Relaxed structures: amorphous SiO2/HfO2 with an oxide layer of 50% Nd and 50% Ta

Each slab has the added oxide between SiO2 below and HfO2 above. Learned potentials melted, quenched and relaxed it. DFT then relaxed only its middle, for up to 12 steps.

A slab (Hf24Nd4O112Si24Ta4), relaxed in r2SCAN:
168
Lattice="10.5 0 0 0 10.5 0 0 0 30" pbc="T T F"
O 2.996 5.014 5.286
O 5.246 6.572 5.627
O 5.366 3.873 5.687
Si 4.455 5.193 5.989
O 7.318 8.254 6.221
O 0.257 4.085 6.25
O 7.016 1.911 6.426
Si 1.819 4.564 6.354
O 10.146 8.079 6.575
Si 5.887 7.631 6.712
O 3.101 0.407 6.807
Si 5.922 2.995 6.947
O 2.465 3.141 6.875
O 1.563 6.036 7.017
O 4.772 8.794 6.964
Si 8.675 8.676 7.059
O 8.685 10.321 7.108
O 2.119 8.527 7.393
Si 8.118 1.306 7.46
Si 0.922 7.451 7.456
Si 3.418 9.474 7.54
Si 3.167 1.871 7.555
O 9.255 2.443 7.571
O 4.248 5.209 7.647
O 4.739 2.2 7.703
Si 10.026 3.853 7.704
O 6.521 4.073 8.038
O 9.201 5.213 8.104
O 6.17 6.789 8.085
O 8.483 7.932 8.485
Si 5.619 5.339 8.557
O 7.323 1.287 8.874
O 0.644 3.569 8.858
O 0.328 7.123 8.95
O 2.486 1.594 9.011
Si 9.276 6.598 9.003
O 3.622 9.763 9.143
Si 2.768 0.32 10.015
O 5.144 5.383 10.094
O 2.863 3.901 10.186
Si 1.257 3.606 10.374
Si 7.345 1.266 10.477
O 8.886 6.32 10.514
O 1.457 10.014 10.53
O 6.293 0.144 11.011
O 8.865 1.053 10.984
O 6.794 2.708 11.028
Si 3.928 4.805 11.007
O 0.738 2.263 11.114
O 3.692 0.775 11.268
O 0.866 4.775 11.488
Si 8.787 7.475 11.665
O 7.315 8.063 11.686
O 10.136 8.399 11.679
O 3.132 5.971 11.838
Si 0.857 9.452 11.938
Si 5.053 0.321 12.041
Si 10.049 1.564 11.991
O 4.652 3.884 12.114
Si 5.949 2.998 12.387
O 0.211 0.245 12.672
Si 1.796 5.441 12.676
O 2.115 8.855 12.796
O 4.712 9.473 12.897
O 5.502 1.564 13.004
O 8.774 6.537 13.036
O 9.403 2.523 13.104
O 6.843 3.897 13.408
O 0.878 6.538 13.436
Nd 6.323 7.284 13.524
O 2.362 4.48 13.834
Si 3.396 8.928 13.801
Si 9.937 6.372 14.165
O 4.041 7.547 14.42
Ta 8.362 3.47 14.463
O 9.823 4.793 14.612
O 7.427 8.685 14.623
O 3.314 2.191 14.879
O 2.992 9.838 15.065
O 8.195 1.954 15.498
O 9.559 7.228 15.469
Ta 3.026 4.017 15.623
O 0.631 1.134 15.674
Ta 2.41 0.946 15.961
O 7.65 4.398 15.976
O 4.779 4.5 16.029
Ta 7.925 8.706 16.45
O 2.267 5.573 16.509
O 9.363 9.871 16.736
Nd 4.293 6.963 16.808
O 6.713 7.057 16.821
Hf 9.485 1.365 16.927
Nd 9.434 5.462 17
O 6.657 9.919 16.982
O 2.392 2.84 17.089
O 10.22 3.292 17.277
O 2.603 0.118 17.635
Nd 6.381 3.542 17.676
O 7.976 1.562 18.409
O 8.46 7.957 18.378
O 5.199 5.469 18.592
O 3.121 7.836 18.634
O 5.28 1.505 18.718
O 7.888 5.022 18.707
O 0.074 1.293 18.769
Hf 1.178 3.308 18.77
O 0.13 5.266 18.941
Hf 6.595 10.495 18.934
Hf 6.837 6.806 19.04
O 5.663 8.56 18.953
O 0.574 8.516 19.064
Hf 1.496 10.36 19.29
O 2.557 4.747 19.386
Hf 1.607 6.677 19.474
O 2.366 1.91 19.743
O 8.188 10.174 20.203
Hf 9.434 8.473 20.312
Hf 4.164 1.467 20.403
Hf 9.192 1.554 20.352
Hf 9.146 4.895 20.434
Hf 4.23 5.129 20.395
Hf 4.205 8.437 20.378
O 3.019 10.073 20.505
O 8.104 3.194 20.625
O 8.207 6.785 20.6
O 0.127 3.255 20.675
O 5.051 3.304 20.808
O 5.534 6.739 20.829
O 5.494 10.343 20.809
O 0.221 6.821 20.931
O 2.979 6.797 20.909
O 0.131 10.32 20.899
O 4.266 1.536 22.521
O 9.517 1.536 22.511
O 4.267 5.015 22.52
O 9.518 5.014 22.512
O 4.279 8.525 22.516
O 9.53 8.525 22.507
O 1.547 1.527 22.717
O 6.795 1.527 22.716
O 1.547 5.02 22.718
O 6.796 5.02 22.716
O 1.558 8.523 22.707
O 6.806 8.524 22.704
Hf 0.43 3.273 23
Hf 5.679 3.274 23.007
Hf 0.443 6.771 22.994
Hf 5.691 6.773 22.998
Hf 0.443 10.274 22.992
Hf 5.69 10.274 23
Hf 3.021 1.524 24.108
Hf 8.274 1.526 24.099
Hf 3.022 5.02 24.107
Hf 8.274 5.02 24.1
Hf 3.028 8.522 24.101
Hf 8.28 8.523 24.092
O 1.873 3.273 24.53
O 4.316 3.276 24.489
O 7.125 3.275 24.529
O 9.567 3.275 24.48
O 1.884 6.776 24.525
O 4.325 6.772 24.471
O 7.135 6.778 24.52
O 9.575 6.772 24.462
O 1.883 10.27 24.523
O 4.324 10.276 24.472
O 7.136 10.271 24.522
O 9.575 10.276 24.461

A slab (Hf24Nd4O112Si24Ta4), relaxed in r2SCAN:
168
Lattice="10.5 0 0 0 10.5 0 0 0 30" pbc="T T F"
O 10.183 8.895 5.353
O 0.717 1.18 5.576
O 9.416 6.224 5.624
O 10.373 3.712 5.702
O 7.665 4.291 5.973
Si 0.645 10.102 6.048
O 4.187 0.811 6.071
O 5.076 3.48 6.116
Si 9.2 7.764 6.119
O 7.568 8.087 6.172
O 2.205 9.547 6.204
O 2.51 2.918 6.253
Si 9.216 4.729 6.277
Si 0.905 2.618 6.378
O 4.89 8.663 6.526
Si 3.995 2.358 6.645
Si 6.223 4.49 6.721
O 5.842 6.102 6.683
Si 3.746 9.859 6.744
Si 6.169 7.696 6.981
O 10.27 10.38 7.381
O 9.73 7.758 7.653
O 9.373 4.705 7.908
O 0.59 2.769 7.998
O 6.368 3.982 8.249
O 4.166 2.169 8.265
Si 9.988 9.17 8.395
O 3.679 10.112 8.364
O 6.127 0.39 8.546
O 6.428 7.874 8.605
O 3.751 4.83 8.659
Si 10.389 3.931 8.92
Si 4.596 0.791 9.027
O 0.977 9.071 9.015
O 8.571 9.499 9.072
O 1.761 6.61 9.186
Si 5.268 4.581 9.274
Si 7.477 0.144 9.513
O 3.787 7.939 9.456
O 8.177 1.582 9.551
Si 2.504 5.246 9.629
O 1.232 4.318 9.696
Si 2.144 8.087 9.7
Si 5.334 7.562 9.805
O 5.612 5.984 9.981
O 9.432 3.651 10.196
O 5.199 3.594 10.538
O 4.406 0.867 10.614
Si 8.727 2.366 10.867
O 7.1 10.329 11.084
O 3.107 5.141 11.156
O 5.641 8.257 11.215
O 2.005 8.188 11.306
O 9.929 1.407 11.475
O 2.031 1.099 11.573
Si 4.281 4.175 11.729
Si 3.588 1.215 11.978
O 7.667 2.626 12.021
Si 6.87 8.972 12.009
O 8.149 8.047 12.12
Si 0.734 1.683 12.34
O 3.827 2.784 12.435
O 0.897 3.294 12.632
O 5.03 4.982 12.904
Si 1.954 7.791 12.867
O 1.04 6.432 13.123
O 4.164 0.407 13.22
O 0.857 8.89 13.449
Nd 6.548 1.429 13.545
O 6.449 9.525 13.492
O 3.305 7.788 13.674
O 0.721 1.018 13.795
Nd 9.4 7.478 13.85
Ta 0.933 4.613 13.934
O 9.422 5.097 13.867
O 2.768 4.587 14.447
Si 0.658 10.105 14.555
O 6.784 4.145 14.653
Ta 4.695 4.364 14.672
O 8.633 2.014 14.768
Nd 4.443 9.248 14.878
O 9.63 9.773 14.997
O 4.877 2.569 15.076
Ta 8.546 3.836 15.133
O 0.269 3.854 15.498
O 1.915 10.001 15.571
O 6.666 0.844 15.953
O 10.1 7.02 16.013
O 4.833 5.563 16.082
O 7.202 6.664 16.252
Hf 8.734 0.526 16.395
O 0.19 1.121 16.632
O 3.099 2.263 16.855
O 4.006 10.429 16.9
Hf 5.162 1.681 16.998
O 8.399 3.824 16.977
Si 5.755 6.549 16.998
O 5.01 7.992 17.083
O 8.065 9.201 17.07
Ta 2.012 0.806 17.185
Hf 8.785 7.256 17.321
Nd 0.488 3.928 17.888
O 5.988 2.907 18.344
O 1.978 5.394 18.433
O 6.068 5.825 18.435
O 8.639 0.774 18.474
O 9.166 5.669 18.583
O 5.722 0.339 18.68
O 2.359 10.136 18.732
O 1.405 1.949 18.758
Hf 4.26 9.242 18.761
Hf 7.599 4.085 19.045
Hf 7.485 9.619 19.039
O 8.686 8.091 19.313
O 9.415 3.239 19.447
O 3.698 7.536 19.606
O 5.99 8.433 19.708
Hf 2.18 6.236 20.132
O 0.713 7.614 20.107
O 3.804 2.401 20.234
Hf 2.293 1.048 20.313
Hf 9.138 1.512 20.34
Hf 5.565 1.634 20.327
Hf 5.501 6.544 20.314
Hf 9.599 6.605 20.382
O 7.288 2.699 20.544
O 7.372 5.477 20.665
O 4.04 10.382 20.702
O 7.557 0.114 20.792
O 0.36 0.468 20.814
O 0.466 5.149 20.831
O 4.006 5.332 20.83
O 2.201 1.265 22.44
O 5.7 1.262 22.44
O 9.207 1.267 22.441
O 2.2 6.514 22.438
O 5.704 6.511 22.436
O 9.211 6.516 22.439
O 2.198 3.987 22.636
O 5.7 3.984 22.633
O 9.201 3.987 22.633
O 2.202 9.237 22.639
O 5.701 9.234 22.634
O 9.203 9.237 22.638
Hf 0.45 5.104 22.922
Hf 3.948 5.099 22.918
Hf 7.45 5.099 22.921
Hf 7.451 10.349 22.925
Hf 0.452 10.352 22.926
Hf 3.951 10.351 22.925
Hf 2.197 2.514 24.025
Hf 5.698 2.513 24.025
Hf 9.201 2.516 24.025
Hf 2.202 7.763 24.025
Hf 5.701 7.761 24.023
Hf 9.204 7.765 24.027
O 0.451 1.222 24.398
O 3.949 1.217 24.398
O 7.447 1.218 24.396
O 3.949 3.659 24.446
O 7.449 3.66 24.447
O 0.451 6.47 24.399
O 3.952 6.466 24.392
O 7.452 6.468 24.392
O 3.953 8.907 24.45
O 0.447 3.664 24.451
O 0.453 8.913 24.455
O 7.449 8.909 24.451

A slab (Hf24Nd4O112Si24Ta4), relaxed in r2SCAN:
168
Lattice="10.5 0 0 0 10.5 0 0 0 30" pbc="T T F"
O 1.71 0.561 5.401
O 2.025 3.406 5.528
O 8.828 3.955 5.839
O 2.77 6.049 5.79
O 9.518 6.581 5.78
O 4.935 7.755 5.904
O 2.35 8.626 5.908
O 10.242 9.147 5.874
Si 1.447 2 6.121
O 10.325 1.927 6.244
Si 1.227 9.735 6.244
O 7.623 1.511 6.349
Si 3.375 7.465 6.359
Si 2.111 4.739 6.504
O 7.717 8.217 6.455
Si 8.882 2.516 6.616
Si 9.522 5.212 6.623
Si 9.323 7.994 6.563
Si 6.15 8.318 6.875
O 0.576 4.932 7.003
O 5.924 9.937 6.967
Si 6.875 0.625 7.515
O 2.175 1.933 7.579
O 3.033 4.495 7.8
O 1.116 10.161 7.833
O 8.635 5.38 7.99
O 3.365 7.484 7.984
O 9.944 7.774 8.069
O 8.842 2.826 8.214
O 5.944 7.46 8.255
O 8.086 10.448 8.36
O 5.98 1.523 8.507
Si 1.67 0.915 8.731
Si 8.258 4.146 8.966
Si 4.543 7.228 9.073
O 6.67 3.954 9.189
O 0.159 1.318 9.316
Si 3.417 4.497 9.391
Si 9.224 0.546 9.521
Si 5.739 2.648 9.615
O 4.417 5.738 9.587
Si 9.452 8.08 9.592
O 4.221 3.136 9.65
O 2.76 0.558 9.822
O 7.92 7.654 9.893
O 9.621 9.602 10.132
O 8.876 4.519 10.403
O 5.13 8.01 10.436
O 0.021 7.258 10.453
O 8.436 1.47 10.596
O 2.403 4.691 10.659
O 5.953 1.841 11.042
Si 6.711 7.471 10.973
O 6.713 5.872 11.318
Nd 3.842 9.958 11.427
O 2.366 8.271 11.509
Si 7.947 4.859 11.697
Si 0.923 7.602 11.733
Si 7.427 1.852 11.827
O 6.938 8.4 12.223
O 7.492 3.421 12.271
Si 2.226 5.051 12.25
O 1.017 6.112 12.403
O 0.135 8.732 12.686
O 8.828 5.578 12.818
O 7.686 0.91 13.071
O 1.971 3.664 13.059
O 2.438 0.259 13.21
O 3.377 5.843 13.16
O 4.956 10.15 13.572
Nd 8.309 9.304 13.655
Ta 1.319 9.52 14.078
Si 8.719 5.823 14.41
O 3.732 2.261 14.54
O 1.769 7.726 14.544
Si 2.371 3.19 14.578
O 9.321 7.302 14.664
O 7.13 5.996 14.812
Ta 3.978 0.432 14.852
Ta 3.061 6.365 14.998
O 10.349 9.929 15.098
O 1.189 2.431 15.329
O 9.373 4.67 15.301
O 2.868 4.515 15.384
O 4.602 7.251 15.497
O 2.587 9.933 15.624
O 6.974 8.831 15.678
Nd 9.678 2.689 16.258
O 5.284 0.364 16.394
Ta 6.371 6.769 16.353
O 8.037 0.685 16.549
Nd 10.449 7.757 16.531
Si 6.77 10.153 16.56
O 1.869 6.425 16.668
O 5.539 5.241 16.919
O 8.24 6.717 17.28
O 10.476 4.28 18.043
O 5.821 7.397 18.229
O 6.745 9.771 18.168
O 3.383 4.218 18.322
O 10.484 9.376 18.26
O 10.439 1.409 18.368
O 3.144 1.525 18.434
O 8.5 2.934 18.427
Hf 1.716 5.301 18.354
O 3.284 9.528 18.505
Hf 8.358 0.724 18.693
Hf 4.88 0.413 18.822
Hf 8.854 5.45 18.78
Hf 1.568 0.165 18.867
O 6.516 1.646 18.884
Hf 4.936 5.494 18.882
O 0.121 6.718 18.916
O 6.916 5.008 19.086
O 2.998 6.588 19.282
Hf 10.292 2.902 19.906
Hf 6.755 8.187 19.886
Hf 3.263 2.898 19.985
Hf 10.107 8.356 20.011
O 8.439 9.503 19.98
Hf 7.049 3.237 20.068
O 1.513 4.068 20.128
Hf 3.478 8.3 20.088
O 5.03 3.94 20.24
O 5.199 9.419 20.235
O 8.472 6.946 20.325
O 1.529 9.102 20.33
O 1.486 1.443 20.466
O 4.636 1.392 20.533
O 8.624 1.609 20.537
O 8.892 4.268 20.488
O 5.158 6.85 20.551
O 3.286 2.677 22.144
O 6.786 2.684 22.149
O 10.28 2.681 22.138
O 3.295 7.926 22.139
O 6.801 7.932 22.143
O 10.285 7.927 22.134
O 3.293 0.15 22.331
O 6.791 0.154 22.338
O 10.288 0.153 22.328
O 3.291 5.398 22.34
O 6.79 5.405 22.346
O 10.29 5.399 22.336
Hf 1.539 1.266 22.617
Hf 5.041 1.269 22.63
Hf 8.539 1.273 22.623
Hf 1.54 6.512 22.621
Hf 5.041 6.517 22.628
Hf 8.543 6.52 22.625
Hf 3.287 3.927 23.732
Hf 6.788 3.934 23.736
Hf 10.286 3.928 23.727
Hf 3.292 9.18 23.722
Hf 6.796 9.182 23.728
Hf 10.291 9.181 23.718
O 1.531 2.632 24.093
O 5.034 2.635 24.105
O 8.539 2.639 24.101
O 1.54 7.884 24.087
O 5.046 7.885 24.098
O 8.551 7.888 24.1
O 1.542 10.326 24.142
O 8.544 10.332 24.15
O 1.538 5.075 24.155
O 5.035 5.078 24.16
O 8.54 5.082 24.157
O 5.041 10.326 24.152

A slab (Hf24Nd4O112Si24Ta4), relaxed in r2SCAN:
168
Lattice="10.5 0 0 0 10.5 0 0 0 30" pbc="T T F"
O 8.546 9.016 5.375
O 9.991 1.163 5.572
O 8.214 6.169 5.605
O 1.482 3.083 6
O 9.409 3.753 6.018
Si 7.879 7.685 6.139
Si 9.007 10.452 6.127
O 6.736 4.058 6.201
O 7.59 0.715 6.343
O 2.165 5.665 6.284
O 6.249 7.796 6.294
Si 10.462 2.546 6.361
Si 8.198 4.75 6.448
O 4.088 3.887 6.621
O 3.49 7.952 6.587
Si 2.477 4.132 6.768
O 5.176 10.099 6.81
Si 4.969 8.501 7.032
Si 5.566 3.624 7.249
Si 2.273 7.023 7.182
O 0.841 7.789 7.231
Si 6.334 0.602 7.362
O 9.816 9.944 7.452
O 5.664 2.043 7.562
O 8.616 7.689 7.576
O 10.492 2.224 7.944
Si 10.016 8.405 7.953
O 8.33 4.993 8.065
O 2.137 4.033 8.353
O 5.89 4.426 8.648
O 4.992 8.235 8.621
O 6.987 0.029 8.727
O 2.608 6.528 8.707
Si 1.226 2.736 9.021
Si 7.31 4.896 9.329
O 1.897 1.244 9.484
O 10.125 8.378 9.601
O 6.798 6.394 9.916
Si 5.661 7.606 9.988
O 2.423 8.885 9.973
Si 2.74 7.25 10.147
O 7.739 3.605 10.176
Si 7.076 10.336 10.316
O 0.862 3.557 10.367
Si 2.07 10.425 10.492
O 4.275 7.128 10.744
O 6.329 8.934 10.715
O 8.636 10.256 10.667
O 6.612 1.211 11.049
O 1.68 6.283 10.952
Si 9.853 9.269 10.951
Si 0.766 4.958 11.251
O 9.651 5.241 11.307
O 0.664 10.175 11.283
Si 7.052 2.749 11.373
O 3.214 0.277 11.586
O 5.66 3.512 11.687
O 9.506 8.534 12.384
O 8.154 2.913 12.548
O 0.88 4.486 12.812
O 3.814 4.906 12.946
Si 4.779 3.608 13.031
Si 3.575 0.662 13.117
Ta 9.389 4.316 13.056
O 3.928 2.236 13.21
O 2.458 7.255 13.45
O 4.871 10.255 13.646
Si 8.651 8.89 13.782
O 8.529 5.652 13.882
Si 3.459 6.129 13.949
O 7.117 8.316 13.926
O 2.367 0.333 14.151
O 8.731 10.452 14.205
O 5.805 3.771 14.264
O 4.88 6.898 14.342
Nd 1.245 8.764 14.472
O 9.992 3.321 14.656
Ta 5.249 8.721 14.766
O 9.506 8.099 14.965
O 2.817 5.418 15.297
O 3.631 8.946 15.643
Nd 7.81 6.676 15.84
O 3.858 2.966 16.088
Hf 5.924 3.693 16.182
Si 9.559 3.681 16.168
O 8.088 4.361 16.193
Nd 8.273 0.452 16.365
Ta 2.279 3.955 16.374
O 6.271 8.975 16.389
Nd 3.1 0.556 16.462
O 0.27 4.748 16.679
O 1.083 9.216 16.739
O 6.458 1.865 16.756
O 1.496 2.239 16.779
O 5.891 5.568 16.771
O 9.466 2.304 17.054
O 2.478 4.493 18.138
O 9.857 -0.001 18.262
O 4.643 0.261 18.304
O 9.973 7.319 18.253
O 4.892 3.661 18.421
O 7.282 7.258 18.363
O 7.217 0.119 18.521
O 1.93 0.211 18.527
O 4.74 7.244 18.528
O 1.943 7.289 18.493
Hf 0.462 1.775 18.578
Ta 0.712 8.886 18.565
O 7.327 3.734 18.674
Hf 0.629 5.605 18.73
Hf 5.872 8.937 18.66
Hf 6.021 1.95 18.839
Hf 5.919 5.521 18.82
O 10.491 3.705 18.985
Hf 8.562 0.095 20.028
Hf 3.321 0.268 20.005
Hf 3.362 3.748 19.968
Hf 3.321 7.255 19.989
Hf 8.536 7.265 19.956
Hf 8.723 3.7 20.06
O 9.638 1.788 20.156
O 4.461 1.977 20.236
O 1.918 2.11 20.24
O 9.662 5.604 20.158
O 9.764 8.932 20.152
O 4.437 9.052 20.183
O 4.422 5.457 20.253
O 1.877 8.996 20.341
O 1.885 5.479 20.412
O 7.127 8.92 20.409
O 7.182 1.888 20.485
O 7.166 5.608 20.466
O 3.039 0.234 22.09
O 8.291 0.236 22.099
O 3.038 3.738 22.092
O 8.288 3.739 22.099
O 3.04 7.236 22.09
O 8.291 7.235 22.098
O 0.512 0.241 22.29
O 5.764 0.243 22.29
O 0.51 3.74 22.287
O 5.763 3.742 22.29
O 0.513 7.24 22.289
O 5.764 7.242 22.292
Hf 1.626 1.992 22.575
Hf 6.878 1.992 22.582
Hf 1.627 5.49 22.575
Hf 6.878 5.491 22.584
Hf 1.628 8.99 22.575
Hf 6.879 8.992 22.583
Hf 4.291 0.24 23.675
Hf 9.543 0.24 23.682
Hf 4.291 3.74 23.676
Hf 9.543 3.74 23.681
Hf 4.291 7.24 23.677
Hf 9.543 7.24 23.681
O 2.996 1.989 24.046
O 2.998 5.492 24.047
O 2.998 8.988 24.048
O 0.189 1.991 24.103
O 5.437 1.991 24.103
O 8.248 1.992 24.055
O 0.191 5.489 24.102
O 5.438 5.49 24.104
O 8.248 5.492 24.057
O 0.19 8.992 24.102
O 5.438 8.993 24.103
O 8.249 8.988 24.056

A slab (Hf24Nd4O112Si24Ta4), relaxed in r2SCAN:
168
Lattice="10.5 0 0 0 10.5 0 0 0 30" pbc="T T F"
O 1.194 2.421 5.373
O 9.444 0.815 5.732
O 3.773 2.955 5.798
O 1.853 4.984 5.755
O 1.628 7.661 5.85
O 5.391 8.342 6.006
O 7.312 9.922 6.031
O 5.031 0.62 6.146
Si 2.246 3.444 6.09
O 3.962 6.274 6.077
Si 0.433 1.247 6.194
O 1.341 10.381 6.151
O 9.752 8.802 6.321
Si 2.404 6.354 6.445
O 6.418 5.698 6.577
Si 0.856 8.887 6.589
Si 5.823 9.786 6.62
Si 8.786 10.09 6.584
Si 4.861 2.137 6.705
O 6.269 3.005 6.717
Si 5.295 6.881 6.72
Si 6.443 4.4 7.569
O 0.125 1.775 7.698
O 2.088 3.343 7.689
O 2.34 6.485 8.074
O 1.108 8.76 8.186
O 5.719 9.681 8.249
O 8.699 10.322 8.199
O 4.353 1.982 8.256
O 5.27 7.155 8.322
O 5.158 4.375 8.565
O 7.704 4.504 8.601
Si 0.986 2.712 8.678
Si 1.553 7.498 9.088
Si 5.941 8.342 9.178
O 0.121 3.906 9.325
Si 4.805 3.023 9.411
O 7.543 8.286 9.438
Si 8.949 3.91 9.565
O 8.635 2.324 9.714
Si 8.354 9.695 9.658
O 2.661 8.332 9.942
O 1.597 1.959 9.966
O 6.083 2.46 10.187
O 0.862 6.546 10.226
O 7.393 0.201 10.517
O 3.737 3.249 10.57
O 5.195 8.52 10.58
O 9.632 9.459 10.607
Si 7.44 1.793 10.678
Si 3.686 8.846 11.032
Si 2.303 2.833 11.14
O 8.716 4.557 11.056
O 3.356 5.917 11.245
O 1.467 4.173 11.441
Si 1.751 5.758 11.375
O 3.479 10.416 11.371
O 7.762 2.355 12.183
Si 9.804 9.654 12.231
O 2.382 1.945 12.508
Si 8.613 3.712 12.465
O 3.453 8.146 12.475
O 0.574 8.693 12.571
O 10.116 0.627 12.724
Si 3.353 0.623 12.827
O 1.47 6.319 12.909
O 5.946 6.259 12.878
O 8.506 9.032 13.001
Ta 4.046 6.083 13.069
O 10.048 3.57 13.161
O 4.702 1.062 13.479
O 7.877 4.61 13.627
O 3.662 4.501 13.703
Ta 1.922 8.296 13.821
O 2.397 10.241 13.912
Si 6.891 5.815 14.118
Nd 0.609 1.837 14.273
Nd 10.276 5.681 14.462
O 8.085 6.929 14.462
Si 7.949 8.607 14.469
O 3.455 7.155 14.653
O 6.426 9.032 14.697
O 0.896 7.663 15.197
Nd 5.774 0.552 15.387
O 5.978 5.504 15.371
O 8.95 9.138 15.633
O 9.35 1.505 15.723
O 0.299 3.991 15.778
Nd 4.672 6.737 16.642
O 3.92 0.827 16.723
O 1.018 0.876 16.983
Hf 9.544 3.045 16.998
O 7.271 0.573 17.07
Hf 9.332 10.422 17.067
O 7.92 4.049 17.212
O 6.455 7.833 17.408
Ta 2.611 0.941 17.959
O 9.034 1.584 18.471
O 2.945 2.86 18.483
O 2.852 6.249 18.481
O 0.154 9.292 18.505
O 2.879 9.508 18.505
O 0.282 3.25 18.587
O 5.345 5.654 18.587
O 5.93 2.606 18.839
O 8.231 9.556 18.764
Hf 6.94 4.447 18.896
O 0.354 6.183 18.853
O 7.917 6.274 18.971
Hf 7.002 0.846 19.093
Hf 1.73 4.527 19.098
Hf 1.613 7.913 19.07
Ta 7.05 8.038 19.135
O 5.742 9.683 19.066
O 3.241 0.951 19.969
Hf 4.408 2.684 20.243
O 8.5 4.152 20.198
Hf 9.768 2.462 20.279
Hf 4.316 6.101 20.274
Hf 9.479 6.062 20.311
Hf 4.205 9.704 20.295
Hf 9.677 9.685 20.32
O 3.21 7.884 20.443
O 3.18 4.421 20.508
O 5.79 7.681 20.625
O 8.535 7.94 20.593
O 0.471 0.856 20.723
O 8.357 0.87 20.652
O 5.605 0.964 20.794
O 0.511 4.397 20.781
O 5.726 4.41 20.759
O 0.56 7.996 20.768
O 4.58 2.636 22.406
O 9.83 2.637 22.404
O 4.579 6.138 22.404
O 9.829 6.139 22.403
O 4.579 9.636 22.403
O 9.829 9.639 22.402
O 1.858 2.63 22.6
O 7.108 2.631 22.601
O 1.858 6.128 22.6
O 7.108 6.129 22.602
O 1.858 9.63 22.6
O 7.107 9.63 22.599
Hf 0.744 0.88 22.889
Hf 5.995 0.879 22.888
Hf 0.745 4.38 22.888
Hf 5.995 4.381 22.889
Hf 0.745 7.88 22.886
Hf 5.995 7.88 22.888
Hf 3.33 2.629 23.99
Hf 8.582 2.63 23.99
Hf 3.33 6.129 23.989
Hf 8.581 6.13 23.988
Hf 3.331 9.628 23.988
Hf 8.581 9.63 23.989
O 2.186 0.879 24.414
O 4.626 0.881 24.36
O 7.436 0.88 24.413
O 9.876 0.885 24.362
O 2.185 4.378 24.415
O 4.625 4.384 24.361
O 7.435 4.38 24.417
O 9.876 4.385 24.358
O 2.185 7.878 24.412
O 4.626 7.884 24.361
O 7.436 7.88 24.414
O 9.877 7.885 24.359
